Relaxed structures from a DFT study of a vacancy of Zr in ZrO2 (P21/c)

They can include metastable forms and reference structures, such as a clean host or a free molecule. Learned potentials proposed many of the starting structures, and made any amorphous part.

A periodic cell (O96Zr47, charge -4), relaxed in HSE06:
143
Lattice="-4.2917 -10.4497 -5.2508 4.2917 -10.4497 5.2508 -11.1685 5.2249 5.2802" pbc="T T T"
Zr -3.408 -10.243 -3.757
O -4.981 -9.127 -2.686
O -4.514 -11.765 -2.453
O -4.496 -6.6 -2.508
O -2.619 -14.747 -1.839
O -7.798 -9.567 -1.797
O -2.612 -9.547 -1.842
O -2.656 -4.41 -1.813
Zr -6.067 -10.675 -1.508
Zr -6.044 -5.441 -1.534
Zr -3.832 -13.271 -1.111
Zr -8.971 -8.057 -1.081
Zr -3.816 -8.079 -1.097
O -2.103 -17.363 -0.77
O -7.269 -12.178 -0.784
O -2.131 -12.137 -0.78
O -12.379 -6.953 -0.783
O -7.245 -6.954 -0.794
O -2.1 -6.974 -0.795
O -5.388 -14.384 -0.131
O -0.247 -14.385 -0.131
O -10.522 -9.189 -0.104
O -5.4 -9.185 -0.093
O -0.216 -9.174 -0.124
O -10.499 -3.966 -0.111
O -5.408 -3.966 -0.104
O -0.227 -3.985 -0.128
O -0.135 -19.496 0.048
O -4.92 -6.501 0.115
O -4.95 -11.716 0.153
O -10.065 -6.498 0.151
O -3.058 -13.947 0.793
O -8.209 -8.714 0.829
O -3.075 -8.744 0.802
O -13.246 -3.596 0.793
O -8.208 -3.481 0.833
O -3.081 -3.53 0.85
Zr -1.345 -2.332 1.004
Zr -1.303 -18.106 1.088
Zr -6.519 -12.859 1.11
Zr -1.325 -12.826 1.099
Zr -11.663 -7.611 1.119
Zr -6.489 -7.616 1.106
Zr -1.329 -7.641 1.11
Zr -11.65 -2.403 1.115
Zr -6.48 -2.385 1.11
Zr -4.227 -15.448 1.533
Zr 0.91 -15.447 1.518
Zr -9.397 -5.003 1.547
Zr -4.252 -5.009 1.526
Zr 0.908 -4.978 1.513
Zr -4.243 0.238 1.533
Zr -9.413 -10.228 1.562
Zr -4.261 -10.236 1.551
Zr 1.053 -10.239 1.629
O -2.526 -16.537 1.842
O -7.688 -11.337 1.843
O -7.663 -6.085 1.807
O -2.535 -6.131 1.833
O -7.686 -0.874 1.834
O -2.547 -0.874 1.845
O -2.563 -11.363 1.85
O -12.809 -6.127 1.881
O -5.792 -14.324 2.512
O -0.664 -14.345 2.483
O -10.955 -9.07 2.531
O -5.826 -9.106 2.521
O -0.802 -9.094 2.509
O -10.947 -3.88 2.53
O -5.812 -3.883 2.515
O -0.655 -3.874 2.497
O -5.818 1.358 2.519
O -0.219 -11.798 2.747
O -5.353 -6.584 2.733
O -0.199 -6.561 2.747
O -5.331 -17.02 2.775
O -5.373 -11.795 2.779
O -10.51 -11.716 2.799
O -10.48 -6.546 2.779
O -10.503 -1.349 2.78
O -5.373 -1.344 2.767
O -8.601 -14.795 3.448
O -3.479 -14.778 3.449
O -8.645 -9.577 3.448
O -3.513 -9.582 3.446
O 1.532 -9.488 3.396
O -3.498 -4.357 3.442
O -8.649 0.915 3.428
O -8.635 -4.349 3.453
Zr -6.919 -15.899 3.736
Zr -1.751 -10.652 3.718
Zr -6.917 -5.46 3.737
Zr -1.764 -5.441 3.719
Zr -6.951 -0.204 3.737
Zr -12.08 -10.663 3.77
Zr -6.941 -10.686 3.761
Zr -12.063 -5.443 3.767
Zr -12.074 -0.233 3.757
Zr 0.483 -8.078 4.143
Zr -9.875 -13.342 4.184
Zr -4.666 -13.274 4.173
Zr 0.539 -13.264 4.179
Zr -4.687 -8.059 4.166
Zr -9.822 -8.042 4.185
Zr -4.687 -2.854 4.177
Zr -9.827 -2.839 4.191
Zr -9.902 2.489 4.159
O -8.059 -7.024 4.375
O -2.956 -6.963 4.444
O 2.187 -12.326 4.469
O -8.121 -12.179 4.477
O -2.96 -12.167 4.472
O -8.112 -1.706 4.458
O -6.227 -9.202 5.149
O -6.256 -3.961 5.125
O -1.101 -9.18 5.151
O -5.775 -6.48 5.319
O -10.931 -11.671 5.399
O -5.785 -11.725 5.401
O -0.636 -11.708 5.388
O -10.962 -6.513 5.383
O -0.669 -6.448 5.395
O -10.939 -1.276 5.405
O -5.782 -1.268 5.404
O -10.779 3.829 5.551
O -3.908 -3.516 6.048
O -9.067 -8.755 6.065
O -3.918 -8.713 6.061
O 1.21 -8.689 6.096
O -9.05 -3.459 6.065
O -9.02 1.676 6.057
Zr -7.329 -7.581 6.398
Zr -2.204 -7.593 6.361
Zr -7.334 -2.377 6.399
Zr -5.12 -10.207 6.816
Zr -5.175 -5.029 6.849
O -8.537 -6.143 6.856
O -8.554 -11.376 7.107
O -3.338 -6.077 7.075
O -8.551 -0.887 7.125
O -6.519 -3.727 7.711
O -6.73 -9.148 7.787
O -5.999 -6.694 7.857

A periodic cell (O96Zr47, charge -3, net moment 1 μB), relaxed in HSE06:
143
Lattice="-4.2917 -10.4497 -5.2508 4.2917 -10.4497 5.2508 -11.1685 5.2249 5.2802" pbc="T T T"
Zr -3.416 -10.246 -3.767
O -4.981 -9.125 -2.69
O -4.516 -11.762 -2.455
O -4.49 -6.607 -2.509
O -2.614 -9.547 -1.851
O -2.631 -14.768 -1.822
O -7.796 -9.563 -1.802
O -2.655 -4.41 -1.819
Zr -6.067 -10.673 -1.508
Zr -6.04 -5.444 -1.538
Zr -3.841 -13.269 -1.111
Zr -8.971 -8.054 -1.08
Zr -3.809 -8.08 -1.095
O -2.096 -17.429 -0.817
O -7.269 -12.177 -0.787
O -2.125 -12.152 -0.79
O -12.379 -6.956 -0.789
O -7.241 -6.956 -0.798
O -2.089 -6.974 -0.782
O -5.391 -14.397 -0.124
O -0.244 -14.385 -0.14
O -10.523 -9.188 -0.102
O -5.376 -9.185 -0.089
O -0.218 -9.194 -0.131
O -10.503 -3.964 -0.11
O -5.409 -3.966 -0.109
O -0.228 -3.984 -0.131
O -0.152 -19.504 0.035
O -10.064 -6.496 0.146
O -4.915 -6.503 0.112
O -4.946 -11.72 0.152
O -3.071 -13.937 0.803
O -3.033 -8.753 0.807
O -8.204 -8.719 0.825
O -13.261 -3.59 0.789
O -8.209 -3.48 0.833
O -3.08 -3.531 0.841
Zr -1.35 -2.329 1.001
Zr -1.293 -18.114 1.097
Zr -6.521 -12.858 1.11
Zr -1.337 -12.851 1.095
Zr -11.658 -7.615 1.111
Zr -6.487 -7.617 1.105
Zr -1.322 -7.62 1.101
Zr -11.656 -2.406 1.111
Zr -6.483 -2.384 1.11
Zr 0.911 -15.451 1.512
Zr 1.012 -10.315 1.476
Zr -9.398 -5.005 1.545
Zr -4.262 -5.003 1.515
Zr 0.911 -4.967 1.512
Zr -4.248 0.238 1.536
Zr -4.229 -15.442 1.551
Zr -9.41 -10.234 1.553
Zr -4.246 -10.238 1.553
O -2.523 -16.536 1.822
O -7.684 -11.339 1.843
O -2.539 -11.348 1.846
O -7.664 -6.088 1.809
O -2.536 -6.128 1.825
O -7.689 -0.874 1.834
O -2.548 -0.866 1.84
O -12.813 -6.124 1.864
O -0.67 -14.367 2.473
O -5.795 -14.316 2.519
O -10.96 -9.086 2.527
O -5.807 -9.107 2.523
O -0.628 -9.106 2.544
O -10.95 -3.882 2.525
O -5.819 -3.88 2.513
O -0.658 -3.865 2.498
O -5.824 1.358 2.528
O -0.225 -11.833 2.713
O -5.35 -6.582 2.729
O -5.337 -17.016 2.77
O -5.36 -11.788 2.78
O -10.51 -11.721 2.791
O -10.487 -6.559 2.768
O -0.221 -6.549 2.761
O -10.506 -1.351 2.783
O -5.373 -1.339 2.761
O -8.61 -14.792 3.444
O -3.478 -14.78 3.447
O -8.64 -9.578 3.44
O -3.465 -9.558 3.435
O -3.507 -4.347 3.43
O -8.656 0.91 3.432
O 1.292 -9.662 3.468
O -8.647 -4.357 3.466
Zr -6.925 -15.894 3.737
Zr -1.73 -10.672 3.727
Zr -6.915 -5.46 3.735
Zr -12.081 -5.45 3.737
Zr -1.792 -5.415 3.713
Zr -6.957 -0.203 3.737
Zr -12.075 -10.661 3.756
Zr -6.935 -10.689 3.759
Zr -12.072 -0.225 3.753
Zr -9.879 -13.342 4.179
Zr -4.67 -13.272 4.175
Zr 0.544 -13.268 4.17
Zr -9.813 -8.059 4.168
Zr -4.681 -8.058 4.161
Zr 0.417 -7.956 4.229
Zr -9.827 -2.836 4.185
Zr -4.696 -2.844 4.178
Zr -9.905 2.492 4.155
O -8.067 -7.017 4.383
O 2.184 -12.315 4.464
O -8.125 -12.175 4.475
O -2.955 -12.162 4.467
O -2.951 -6.952 4.451
O -8.117 -1.719 4.459
O -6.228 -9.197 5.146
O -6.263 -3.959 5.126
O -1.123 -9.162 5.164
O -5.776 -6.481 5.314
O -10.951 -11.671 5.393
O -5.787 -11.726 5.4
O -0.635 -11.702 5.379
O -10.954 -6.516 5.367
O -0.651 -6.466 5.393
O -10.939 -1.278 5.413
O -5.788 -1.269 5.398
O -10.785 3.829 5.544
O -3.913 -3.514 6.044
O -9.072 -8.744 6.065
O -3.927 -8.711 6.064
O 1.205 -8.676 6.092
O -9.078 -3.464 6.102
O -9.025 1.683 6.064
Zr -7.327 -7.582 6.393
Zr -2.23 -7.6 6.379
Zr -7.341 -2.382 6.397
Zr -5.126 -10.212 6.816
Zr -5.183 -5.025 6.847
O -8.53 -6.108 6.863
O -8.557 -11.377 7.108
O -3.346 -6.07 7.075
O -8.552 -0.88 7.117
O -6.542 -3.734 7.715
O -6.735 -9.148 7.781
O -6.009 -6.695 7.851

A periodic cell (O96Zr47, charge -2), relaxed in HSE06:
143
Lattice="-4.2917 -10.4497 -5.2508 4.2917 -10.4497 5.2508 -11.1685 5.2249 5.2802" pbc="T T T"
Zr -3.417 -10.23 -3.77
O -4.975 -9.143 -2.697
O -4.508 -6.609 -2.514
O -4.505 -11.8 -2.424
O -2.619 -9.545 -1.857
O -2.611 -14.767 -1.837
O -7.78 -9.573 -1.829
O -2.688 -4.474 -1.788
Zr -6.067 -10.666 -1.504
Zr -6.066 -5.468 -1.539
Zr -3.805 -13.293 -1.063
Zr -8.971 -8.075 -1.083
Zr -3.823 -8.083 -1.102
O -2.107 -17.362 -0.764
O -7.271 -12.157 -0.785
O -2.132 -12.136 -0.772
O -2.101 -6.989 -0.801
O -12.424 -6.935 -0.758
O -7.26 -6.936 -0.771
O -5.342 -3.943 -0.168
O -5.382 -14.401 -0.123
O -0.239 -14.37 -0.134
O -10.528 -9.191 -0.107
O -5.403 -9.183 -0.099
O -0.231 -9.149 -0.121
O -10.494 -3.966 -0.108
O -0.267 -3.965 -0.115
O -0.134 -19.498 0.031
O -4.925 -6.476 0.121
O -4.955 -11.72 0.165
O -10.082 -6.51 0.153
O -2.975 -3.354 0.622
O -3.048 -13.959 0.802
O -8.189 -8.748 0.793
O -3.093 -8.722 0.806
O -13.244 -3.619 0.778
O -8.166 -3.529 0.797
Zr -1.307 -18.114 1.078
Zr -6.523 -12.855 1.115
Zr -1.344 -12.807 1.084
Zr -11.669 -7.616 1.125
Zr -6.481 -7.608 1.115
Zr -1.369 -7.608 1.089
Zr -11.646 -2.416 1.111
Zr -6.47 -2.38 1.091
Zr -1.219 -2.418 1.211
Zr -4.242 -15.462 1.544
Zr 0.92 -15.491 1.507
Zr -9.391 -5.009 1.544
Zr 0.943 -5.019 1.516
Zr -4.206 -4.934 1.459
Zr -4.226 0.218 1.515
Zr -9.41 -10.22 1.556
Zr -4.277 -10.23 1.558
Zr 0.863 -10.135 1.612
O -2.531 -16.55 1.847
O -2.583 -11.35 1.847
O -2.523 -6.056 1.787
O -7.682 -0.903 1.843
O -2.492 -0.891 1.776
O -7.708 -11.36 1.867
O -12.851 -6.154 1.885
O -7.712 -6.173 1.888
O -5.793 -14.324 2.516
O -0.643 -14.321 2.479
O -10.965 -9.09 2.525
O -5.835 -9.085 2.535
O -0.809 -9.102 2.465
O -10.948 -3.908 2.528
O -5.777 -3.879 2.462
O -0.627 -3.88 2.526
O -5.809 1.345 2.514
O -0.266 -11.778 2.731
O -5.337 -6.542 2.733
O -5.355 -1.339 2.744
O -5.333 -17.023 2.783
O -5.381 -11.784 2.786
O -10.509 -11.731 2.789
O -10.503 -6.559 2.783
O -0.232 -6.561 2.756
O -10.502 -1.381 2.779
O 2.366 -12.492 3.058
O -3.427 -4.253 3.321
O -8.587 -14.785 3.424
O -3.465 -14.767 3.433
O -3.523 -9.561 3.447
O -8.616 -9.502 3.422
O 1.487 -9.49 3.384
O -8.603 -4.308 3.403
O -8.636 0.915 3.428
Zr -6.924 -15.91 3.745
Zr -1.793 -10.645 3.734
Zr -1.78 -5.45 3.737
Zr -12.074 -5.44 3.747
Zr -6.945 -0.213 3.737
Zr -12.064 -10.667 3.768
Zr -6.95 -10.682 3.769
Zr -6.918 -5.468 3.752
Zr -12.069 -0.254 3.76
Zr 0.478 -13.3 4.001
Zr -9.868 -13.353 4.165
Zr -4.673 -13.283 4.166
Zr 0.484 -8.058 4.162
Zr -9.826 -8.036 4.204
Zr -4.712 -8.042 4.179
Zr -9.811 -2.855 4.175
Zr -4.677 -2.842 4.154
Zr -9.907 2.466 4.158
O -2.983 -6.927 4.443
O -8.137 -12.159 4.493
O -2.964 -12.157 4.477
O -8.125 -1.705 4.481
O -8.173 -6.857 4.612
O -1.107 -9.181 5.142
O -6.235 -3.964 5.092
O -6.262 -9.18 5.181
O -0.591 -11.719 5.339
O -5.802 -6.503 5.343
O -10.934 -11.675 5.39
O -5.783 -11.727 5.401
O -10.974 -6.472 5.399
O -0.679 -6.465 5.405
O -10.937 -1.274 5.405
O -5.78 -1.276 5.392
O -10.928 3.821 5.53
O -9.052 -8.817 6.048
O -3.912 -8.733 6.047
O -9.007 -3.586 6.041
O -3.883 -3.557 5.998
O 1.213 -8.697 6.086
O -9.048 1.671 6.057
Zr -2.203 -7.613 6.371
Zr -7.318 -2.401 6.388
Zr -7.362 -7.654 6.496
Zr -5.104 -10.226 6.809
Zr -5.149 -5.044 6.831
O -8.555 -11.401 7.121
O -3.346 -6.11 7.094
O -8.563 -0.936 7.132
O -8.765 -6.32 7.273
O -6.512 -3.758 7.688
O -6.7 -9.209 7.803
O -6.031 -6.706 7.866

A periodic cell (O96Zr47, charge -1, net moment 1 μB), relaxed in HSE06:
143
Lattice="-4.2917 -10.4497 -5.2508 4.2917 -10.4497 5.2508 -11.1685 5.2249 5.2802" pbc="T T T"
Zr -3.386 -10.232 -3.721
O -4.939 -9.109 -2.727
O -4.484 -11.786 -2.509
O -4.503 -6.576 -2.473
O -2.614 -14.793 -1.851
O -2.633 -9.578 -1.799
O -7.765 -9.532 -1.842
O -2.65 -4.313 -1.828
Zr -6.069 -10.662 -1.545
Zr -6.056 -5.433 -1.517
Zr -3.786 -13.292 -1.119
Zr -8.953 -8.065 -1.079
Zr -3.812 -8.066 -1.068
O -2.048 -12.234 -0.895
O -2.116 -17.38 -0.772
O -7.275 -12.157 -0.777
O -12.404 -6.975 -0.786
O -2.113 -6.958 -0.797
O -7.246 -6.934 -0.743
O -0.245 -9.181 -0.152
O -0.197 -19.637 -0.119
O -5.401 -14.375 -0.126
O -0.208 -14.421 -0.132
O -10.506 -9.182 -0.079
O -5.386 -9.185 -0.09
O -10.569 -3.98 -0.126
O -0.229 -3.964 -0.115
O -5.422 -3.939 -0.125
O -4.932 -11.719 0.091
O -10.073 -6.495 0.118
O -4.919 -6.484 0.149
O -4.861 -1.391 0.269
O -8.184 -3.47 0.7
O -3.044 -13.992 0.759
O -8.155 -8.743 0.828
O -13.36 -3.483 0.838
O -3.038 -3.524 0.804
O -3.073 -8.717 0.897
Zr -1.35 -18.078 1.103
Zr -6.503 -12.849 1.083
Zr -1.3 -12.821 1.097
Zr -11.638 -7.613 1.12
Zr -6.452 -7.617 1.114
Zr -1.325 -7.62 1.134
Zr -11.664 -2.372 1.137
Zr -6.428 -2.356 1.148
Zr -1.354 -2.387 1.098
Zr -4.237 -15.449 1.502
Zr 0.881 -15.44 1.545
Zr -4.162 -10.371 1.474
Zr -9.384 -4.978 1.503
Zr -4.222 -4.974 1.523
Zr 0.897 -5.014 1.532
Zr -4.271 0.221 1.492
O -2.531 -11.374 1.604
Zr 0.835 -10.251 1.572
Zr -9.392 -10.23 1.56
O -7.653 -11.313 1.849
O -12.82 -6.091 1.816
O -7.686 -6.106 1.823
O -2.53 -6.091 1.835
O -7.697 -0.904 1.849
O -2.564 -16.604 1.866
O -2.529 -0.905 1.853
O -0.524 -8.969 2.445
O -5.847 -14.373 2.494
O -0.718 -14.376 2.505
O -10.942 -9.096 2.532
O -10.954 -3.87 2.502
O -0.661 -3.871 2.512
O -5.808 -3.844 2.512
O -0.009 -11.922 2.58
O -5.84 1.32 2.562
O -5.351 -17.053 2.748
O -5.359 -11.849 2.723
O -5.491 -9.134 2.672
O -10.483 -6.558 2.727
O -10.499 -11.777 2.794
O -5.407 -6.538 2.773
O -0.205 -6.504 2.768
O -10.532 -1.328 2.773
O -5.382 -1.329 2.816
O -8.634 -14.792 3.449
O -3.486 -14.732 3.4
O 1.709 -9.552 3.411
O -8.583 -9.529 3.435
O -8.622 -4.282 3.37
O -8.643 0.901 3.426
O -3.511 -4.35 3.461
Zr -6.941 -15.955 3.705
Zr -6.9 -10.668 3.749
Zr -12.063 -5.454 3.735
Zr -6.968 -5.415 3.722
Zr -1.765 -5.44 3.729
Zr -12.086 -10.691 3.769
Zr -12.122 -0.206 3.763
Zr -6.931 -0.213 3.762
O -3.141 -10.717 4.012
Zr -4.801 -13.363 4.114
Zr 0.406 -13.183 4.128
Zr 0.445 -8.114 4.149
Zr -9.831 -13.276 4.186
Zr -9.839 -8.045 4.163
Zr -9.851 -2.832 4.189
Zr -4.693 -2.828 4.18
Zr -9.849 2.385 4.185
Zr -4.78 -7.911 4.284
O -3.125 -11.958 4.394
O -2.948 -7.063 4.376
O -8.101 -12.164 4.47
O 2.197 -12.164 4.46
O -8.108 -6.933 4.47
O -8.134 -1.706 4.485
O -6.243 -3.972 5.145
O -6.284 -9.179 5.187
O -0.985 -9.05 5.293
O -10.924 -6.482 5.315
O -10.938 -11.729 5.417
O -5.791 -11.725 5.379
O -5.789 -6.502 5.394
O -0.67 -6.439 5.367
O -10.944 -1.273 5.404
O -5.801 -1.274 5.419
O -10.932 3.949 5.405
O -3.92 -8.763 6.007
O 1.351 -8.821 6.02
O -9.052 -3.537 6.025
O -9.085 -8.718 6.07
O -3.932 -3.483 6.082
O -9.056 1.71 6.07
Zr -2.146 -7.692 6.333
Zr -7.407 -7.614 6.407
Zr -7.386 -2.405 6.373
Zr -5.121 -10.237 6.811
Zr -5.104 -4.994 6.825
O -8.561 -11.326 7.108
O -8.506 -6.083 7.097
O -3.406 -6.128 7.062
O -8.551 -0.91 7.118
O -6.691 -9.099 7.798
O -6.659 -3.863 7.788
O -6.202 -6.568 8.027
Zr -7.789 -5.442 9.005

A periodic cell (O96Zr47), relaxed in HSE06:
143
Lattice="-4.2917 -10.4497 -5.2508 4.2917 -10.4497 5.2508 -11.1685 5.2249 5.2802" pbc="T T T"
Zr -3.387 -10.234 -3.713
O -4.939 -9.118 -2.73
O -4.488 -11.788 -2.485
O -4.494 -6.591 -2.478
O -2.567 -14.695 -1.858
O -7.764 -9.525 -1.858
O -2.607 -9.526 -1.833
O -2.632 -4.317 -1.836
Zr -6.09 -10.671 -1.563
Zr -6.059 -5.444 -1.519
Zr -3.788 -13.271 -1.079
Zr -8.962 -8.067 -1.091
Zr -3.808 -8.06 -1.085
O -2.126 -17.357 -0.771
O -7.28 -12.156 -0.777
O -2.121 -6.954 -0.771
O -12.426 -6.926 -0.75
O -7.249 -6.94 -0.746
O -2.181 -12.013 -0.6
O -0.229 -9.179 -0.151
O -0.199 -19.632 -0.123
O -5.371 -14.358 -0.13
O -0.225 -14.383 -0.117
O -10.508 -9.179 -0.09
O -5.388 -9.187 -0.088
O -10.558 -3.971 -0.13
O -5.398 -3.96 -0.131
O -0.217 -3.96 -0.118
O -4.956 -11.708 0.119
O -10.077 -6.493 0.119
O -4.918 -6.505 0.149
O -4.836 -1.394 0.253
O -8.18 -3.456 0.69
O -3.018 -13.982 0.789
O -8.157 -8.748 0.817
O -13.338 -3.528 0.811
O -3.02 -3.54 0.787
O -3.029 -8.829 0.894
Zr -1.349 -18.08 1.093
Zr -6.523 -12.852 1.094
Zr -1.217 -12.891 1.104
Zr -11.637 -7.612 1.121
Zr -6.491 -7.581 1.106
Zr -1.309 -7.614 1.138
Zr -11.656 -2.387 1.135
Zr -6.425 -2.35 1.105
Zr -1.348 -2.393 1.099
Zr -4.304 -10.284 1.437
Zr -4.228 -15.456 1.511
Zr 0.91 -15.463 1.55
Zr -9.396 -10.228 1.55
Zr -9.393 -4.962 1.49
Zr -4.222 -4.976 1.517
Zr 0.903 -4.994 1.534
Zr -4.274 0.222 1.477
Zr 0.864 -10.239 1.563
O -7.701 -6.091 1.816
O -2.543 -6.126 1.847
O -7.694 -0.91 1.833
O -2.529 -0.911 1.847
O -2.555 -16.61 1.861
O -7.664 -11.321 1.856
O -12.875 -6.18 1.92
O -2.686 -11.514 2.086
O -0.52 -8.98 2.437
O -5.836 -14.353 2.487
O -0.697 -14.402 2.507
O -10.935 -9.092 2.534
O -10.963 -3.877 2.501
O -0.652 -3.874 2.513
O -5.807 -3.834 2.493
O -5.835 1.325 2.547
O -0.044 -11.933 2.555
O -5.497 -9.117 2.643
O -5.356 -17.048 2.744
O -5.37 -11.803 2.746
O -10.493 -6.546 2.732
O -10.504 -11.774 2.788
O -5.42 -6.523 2.769
O -0.2 -6.501 2.769
O -10.525 -1.33 2.775
O -5.379 -1.321 2.797
O -8.618 -14.767 3.424
O -3.509 -14.798 3.41
O -2.681 -11.048 3.428
O -8.581 -9.519 3.423
O 1.714 -9.55 3.401
O -8.621 -4.262 3.357
O -3.5 -4.334 3.439
O -8.616 0.939 3.38
Zr -6.935 -15.946 3.705
Zr -6.971 -5.391 3.718
Zr -1.761 -5.431 3.724
Zr -6.927 -0.21 3.743
Zr -12.086 -10.688 3.765
Zr -6.926 -10.68 3.769
Zr -12.065 -5.439 3.755
Zr -12.108 -0.211 3.769
Zr -4.767 -13.342 4.102
Zr 0.419 -13.195 4.133
Zr 0.445 -8.115 4.144
Zr -9.815 -8.034 4.148
Zr -9.835 -13.285 4.179
Zr -9.841 -2.821 4.184
Zr -4.696 -2.823 4.16
Zr -9.839 2.385 4.178
O -3.023 -12.111 4.274
Zr -4.786 -7.88 4.286
O -2.965 -7.025 4.39
O -8.121 -12.151 4.486
O 2.196 -12.166 4.456
O -8.103 -6.921 4.466
O -8.143 -1.678 4.495
O -6.245 -3.962 5.136
O -6.281 -9.169 5.171
O -0.995 -9.058 5.271
O -10.919 -6.495 5.311
O -10.938 -11.716 5.409
O -5.797 -11.725 5.382
O -5.791 -6.497 5.401
O -0.676 -6.439 5.366
O -10.945 -1.267 5.411
O -5.798 -1.273 5.41
O -10.936 3.95 5.414
O -3.884 -8.821 5.923
O 1.349 -8.82 6.005
O -9.039 -3.537 6.019
O -9.031 1.681 6.035
O -9.078 -8.732 6.057
O -3.924 -3.501 6.059
Zr -2.148 -7.688 6.322
Zr -7.404 -7.62 6.409
Zr -7.379 -2.392 6.373
Zr -5.111 -10.239 6.791
Zr -5.103 -4.991 6.824
O -8.563 -11.357 7.125
O -3.422 -6.156 7.077
O -8.514 -6.097 7.102
O -8.563 -0.91 7.143
O -6.686 -9.107 7.788
O -6.658 -3.864 7.783
O -6.207 -6.567 8.03
Zr -7.786 -5.446 9.009

A periodic cell (O96Zr47, charge -1, net moment 1 μB), relaxed in HSE06:
143
Lattice="-4.2917 -10.4497 -5.2508 4.2917 -10.4497 5.2508 -11.1685 5.2249 5.2802" pbc="T T T"
Zr -3.382 -10.24 -3.712
O -4.936 -9.119 -2.731
O -4.474 -11.798 -2.49
O -4.483 -6.594 -2.485
O -7.77 -9.543 -1.852
O -2.581 -14.733 -1.821
O -2.618 -9.558 -1.815
O -2.627 -4.329 -1.831
Zr -6.093 -10.685 -1.567
Zr -6.053 -5.456 -1.513
Zr -3.787 -13.268 -1.078
Zr -8.962 -8.078 -1.09
Zr -3.804 -8.059 -1.09
O -2.111 -17.385 -0.786
O -7.27 -12.169 -0.782
O -7.245 -6.962 -0.753
O -2.106 -6.958 -0.793
O -12.409 -6.931 -0.759
O -2.121 -12.097 -0.678
O -0.197 -19.64 -0.121
O -5.356 -14.368 -0.124
O -0.214 -14.397 -0.113
O -10.511 -9.189 -0.083
O -5.42 -9.182 -0.101
O -0.238 -9.191 -0.139
O -10.569 -3.981 -0.098
O -5.376 -3.989 -0.124
O -0.207 -3.965 -0.113
O -4.949 -11.712 0.101
O -10.071 -6.514 0.121
O -4.92 -6.513 0.151
O -4.776 -1.404 0.262
O -8.166 -8.755 0.823
O -3.069 -8.763 0.847
O -13.348 -3.514 0.829
O -8.232 -3.548 0.845
O -3.008 -3.546 0.792
O -3.035 -13.911 0.855
Zr -6.502 -2.337 1.021
Zr -1.348 -18.088 1.092
Zr -6.497 -12.865 1.109
Zr -1.183 -12.927 1.086
Zr -11.636 -7.626 1.117
Zr -6.501 -7.574 1.118
Zr -1.321 -7.605 1.132
Zr -11.633 -2.409 1.131
Zr -1.344 -2.404 1.093
Zr -4.364 -10.229 1.412
Zr -4.231 -15.449 1.536
Zr -9.431 -5.004 1.52
Zr -4.237 -4.968 1.525
Zr 0.902 -5.003 1.544
Zr -4.28 0.201 1.478
Zr 0.926 -15.48 1.562
Zr -9.388 -10.24 1.554
Zr 0.863 -10.243 1.566
O -2.535 -16.597 1.839
O -2.601 -11.307 1.835
O -7.71 -6.122 1.843
O -2.537 -6.117 1.846
O -2.509 -0.907 1.837
O -7.649 -11.33 1.856
O -12.851 -6.155 1.89
O -7.712 -0.9 1.872
O -0.509 -8.96 2.43
O -0.688 -14.409 2.508
O -5.817 -14.348 2.489
O -10.932 -9.112 2.538
O -10.98 -3.887 2.528
O -5.811 -3.858 2.512
O -0.647 -3.874 2.517
O -0.06 -11.934 2.55
O -5.563 -9.079 2.642
O -5.84 1.327 2.553
O -5.345 -17.05 2.748
O -5.332 -11.772 2.741
O -10.504 -6.581 2.741
O -10.498 -11.79 2.788
O -5.401 -6.518 2.772
O -0.196 -6.497 2.776
O -10.518 -1.343 2.783
O -5.371 -1.309 2.803
O -2.659 -10.517 2.875
O -3.513 -14.867 3.45
O -8.615 -14.775 3.437
O 1.702 -9.575 3.42
O -8.58 -9.546 3.434
O -8.664 -4.331 3.434
O -3.488 -4.329 3.444
O -8.621 0.934 3.406
Zr -6.9 -15.915 3.72
Zr -6.958 -5.381 3.719
Zr -1.76 -5.433 3.729
Zr -6.922 -0.225 3.746
Zr -12.079 -10.7 3.763
Zr -6.903 -10.698 3.77
Zr -12.06 -5.451 3.755
Zr -12.098 -0.21 3.765
Zr 0.408 -13.188 4.146
Zr -4.7 -2.82 4.148
Zr -9.827 -13.289 4.187
Zr -4.62 -13.29 4.193
Zr 0.444 -8.119 4.152
Zr -9.793 -8.048 4.15
Zr -9.842 -2.835 4.196
Zr -9.827 2.393 4.183
Zr -4.788 -7.88 4.286
O 2.213 -12.187 4.442
O -2.959 -7.032 4.388
O -2.993 -12.314 4.491
O -8.111 -12.165 4.484
O -8.079 -6.953 4.466
O -8.136 -1.702 4.5
O -6.273 -9.174 5.176
O -6.243 -3.96 5.15
O -0.996 -9.061 5.275
O -10.897 -6.498 5.314
O -10.932 -11.722 5.406
O -5.792 -11.72 5.398
O -5.781 -6.493 5.402
O -0.669 -6.44 5.376
O -10.944 -1.27 5.42
O -5.793 -1.279 5.415
O -10.929 3.949 5.411
O -3.889 -8.805 5.942
O 1.344 -8.816 6.017
O -9.078 -8.729 6.07
O -9.05 -3.522 6.052
O -3.917 -3.496 6.066
O -9.04 1.694 6.061
Zr -2.144 -7.685 6.332
Zr -7.398 -7.621 6.409
Zr -7.372 -2.402 6.378
Zr -5.108 -10.235 6.804
Zr -5.084 -4.988 6.829
O -8.542 -11.354 7.114
O -8.507 -6.092 7.095
O -3.404 -6.141 7.076
O -8.55 -0.901 7.136
O -6.683 -9.107 7.793
O -6.655 -3.872 7.791
O -6.201 -6.573 8.028
Zr -7.782 -5.452 9.009
